Relaxed structures: R-3m Al4C3(0001) on R-3 La4Ti3O12(0001)

3 cells of Al4C3(0001) on 1 of La4Ti3O12(0001), with [10-10] along [1-210]; the film is strained by −3.8% and −3.8% in the plane and +0.8% along its normal. The learned potential PET-MAD placed the film on the substrate, for up to three pairs of terminations. DFT then relaxed up to 6 Å on each side of the interface, with the rest of the substrate held and the rest of the film rigid, and the same atoms of each slab alone.

The interface (36 Al, 27 C, 12 La, 36 O and 9 Ti atoms), relaxed in r2SCAN+rVV10:
120
Lattice="5.5496 0 0 -2.7748 4.8061 0 0 0 64" pbc="T T F"
La 0 3.211 7.323
O 3.93 0.423 7.353
O 1.173 1.196 7.354
O 3.224 3.193 7.354
Ti 2.774 1.603 8.133
La 5.548 0.001 9.261
O -1.185 2.112 9.473
O 1.534 2.727 9.466
O -0.358 4.768 9.464
Ti 0 3.204 10.604
O 0.339 1.615 11.658
O -1.54 3.713 11.661
O 1.22 4.294 11.65
La 2.775 1.602 11.757
Ti 0 0 12.941
O 1.602 0.502 13.757
O 4.314 1.136 13.757
O 2.409 3.168 13.757
La 0 3.204 14.059
La 2.775 1.602 15.757
O 0.366 1.638 16.059
O -1.539 3.67 16.059
O 1.173 4.304 16.059
Ti 0 0 16.875
La 0 3.204 18.058
O 1.549 0.525 18.175
O 4.321 1.079 18.175
O 2.454 3.202 18.175
Ti 2.775 1.602 19.255
O 3.095 0.002 20.334
O 1.229 2.125 20.334
O 4.001 2.679 20.334
La 0 0 20.451
Ti 0 3.204 21.635
O -0.366 1.566 22.45
O 1.602 3.706 22.45
O -1.235 4.34 22.45
La 2.775 1.602 22.753
La 0 0 24.451
O 3.141 0.036 24.753
O 1.236 2.068 24.753
O 3.948 2.702 24.753
Ti 0 3.204 25.569
La 2.775 1.602 26.756
O -0.318 1.607 26.876
O 1.543 3.728 26.873
O -1.224 4.277 26.881
Ti -2.774 4.805 27.881
O 3.983 0.509 29.043
O 1.228 1.103 29.046
O 3.115 3.189 29.044
La 0 3.202 29.205
Ti 2.775 1.601 30.371
La -2.773 4.803 31.062
O 2.387 0.023 31.282
O 4.338 2.049 31.28
O 1.606 2.725 31.284
Al -1 1.744 33.323
Al 1.764 3.055 33.325
Al -0.756 4.798 33.321
C -2.77 4.805 33.511
C 2.781 1.599 33.927
C 0.003 3.203 33.935
Al -2.769 4.805 35.614
Al 2.782 1.601 35.794
Al 0.005 3.204 35.801
C 1.837 0 36.762
C -0.909 1.585 36.762
C 1.866 3.221 36.762
Al 3.739 0.001 37.749
Al 0.915 1.573 37.749
Al -1.861 3.233 37.749
C 3.706 0.001 39.67
C 0.932 1.603 39.67
C -1.843 3.205 39.67
Al 1.857 0.001 40.028
Al -0.918 1.603 40.028
Al 1.857 3.205 40.028
Al 3.705 0 41.854
Al 0.931 1.602 41.854
Al -1.844 3.204 41.854
C 1.856 0 42.212
C -0.919 1.602 42.212
C 1.856 3.204 42.212
Al 1.857 0.002 44.12
Al -0.918 1.604 44.12
Al 1.857 3.207 44.12
C 3.706 0.003 45.122
C 0.932 1.605 45.122
C -1.843 3.207 45.122
Al 0.007 0.003 46.124
Al 2.781 1.605 46.124
Al 0.007 3.207 46.124
C 0.007 0.001 48.032
C 2.781 1.603 48.032
C 0.007 3.205 48.032
Al 3.707 0.001 48.39
Al 0.932 1.603 48.39
Al -1.843 3.205 48.39
Al 0.006 0 50.216
Al 2.781 1.602 50.216
Al 0.006 3.204 50.216
C 3.705 0 50.574
C 0.931 1.602 50.574
C -1.844 3.204 50.574
Al 3.703 0.006 52.481
Al 0.928 1.608 52.481
Al -1.847 3.21 52.481
C 0.003 0.005 53.468
C 2.777 1.607 53.468
C 0.003 3.209 53.468
Al 1.855 0.007 54.493
Al -0.92 1.609 54.493
Al 1.855 3.211 54.493
C 1.852 0.004 56.423
C -0.923 1.606 56.423
C 1.852 3.208 56.423
Al 0.003 0.004 56.724
Al 2.778 1.606 56.724
Al 0.003 3.208 56.724

The strained slab of R-3m Al4C3(0001) alone (36 Al and 27 C atoms), relaxed in r2SCAN+rVV10:
63
Lattice="5.5496 0 0 -2.7748 4.8061 0 0 0 38.4" pbc="T T F"
Al 4.626 1.597 7.614
Al 1.851 3.199 7.614
Al -0.924 4.801 7.614
C 2.776 1.597 7.894
C 0.001 3.199 7.894
C 2.776 4.801 7.894
Al 2.776 1.597 9.825
Al 0.001 3.2 9.825
Al 2.776 4.801 9.825
C 4.626 1.598 10.835
C 1.851 3.2 10.835
C -0.924 4.802 10.835
Al 0.926 1.598 11.839
Al 3.7 3.2 11.839
Al 0.926 4.802 11.839
C 0.924 1.6 13.75
C 3.699 3.202 13.75
C 0.924 4.804 13.75
Al 4.624 1.6 14.108
Al 1.85 3.202 14.108
Al -0.925 4.804 14.108
Al 0.924 1.599 15.934
Al 3.698 3.201 15.934
Al 0.924 4.803 15.934
C 4.623 1.599 16.291
C 1.849 3.201 16.291
C -0.926 4.803 16.291
Al -0.925 1.601 18.2
Al 1.85 3.203 18.2
Al -0.925 4.805 18.2
C 0.925 1.601 19.202
C 3.699 3.203 19.202
C 0.925 4.805 19.202
Al 2.774 1.601 20.204
Al -0.001 3.204 20.204
Al 2.774 4.806 20.204
C 2.774 1.6 22.112
C 0 3.202 22.112
C 2.774 4.804 22.112
Al 0.925 1.6 22.47
Al 3.7 3.202 22.47
Al 0.925 4.804 22.47
Al 2.773 1.599 24.296
Al -0.001 3.201 24.296
Al 2.773 4.803 24.296
C 0.924 1.599 24.653
C 3.698 3.201 24.653
C 0.923 4.803 24.653
Al 3.696 0.003 26.561
Al 0.921 1.604 26.561
Al 3.696 3.207 26.561
C 5.545 0.002 27.548
C 2.77 1.604 27.548
C -0.005 3.206 27.548
Al 1.847 0.004 28.573
Al -0.927 1.606 28.573
Al 1.847 3.208 28.573
C 1.845 0.001 30.503
C 4.62 1.603 30.503
C 1.845 3.205 30.503
Al 5.545 0.001 30.803
Al 2.771 1.603 30.803
Al -0.004 3.205 30.803
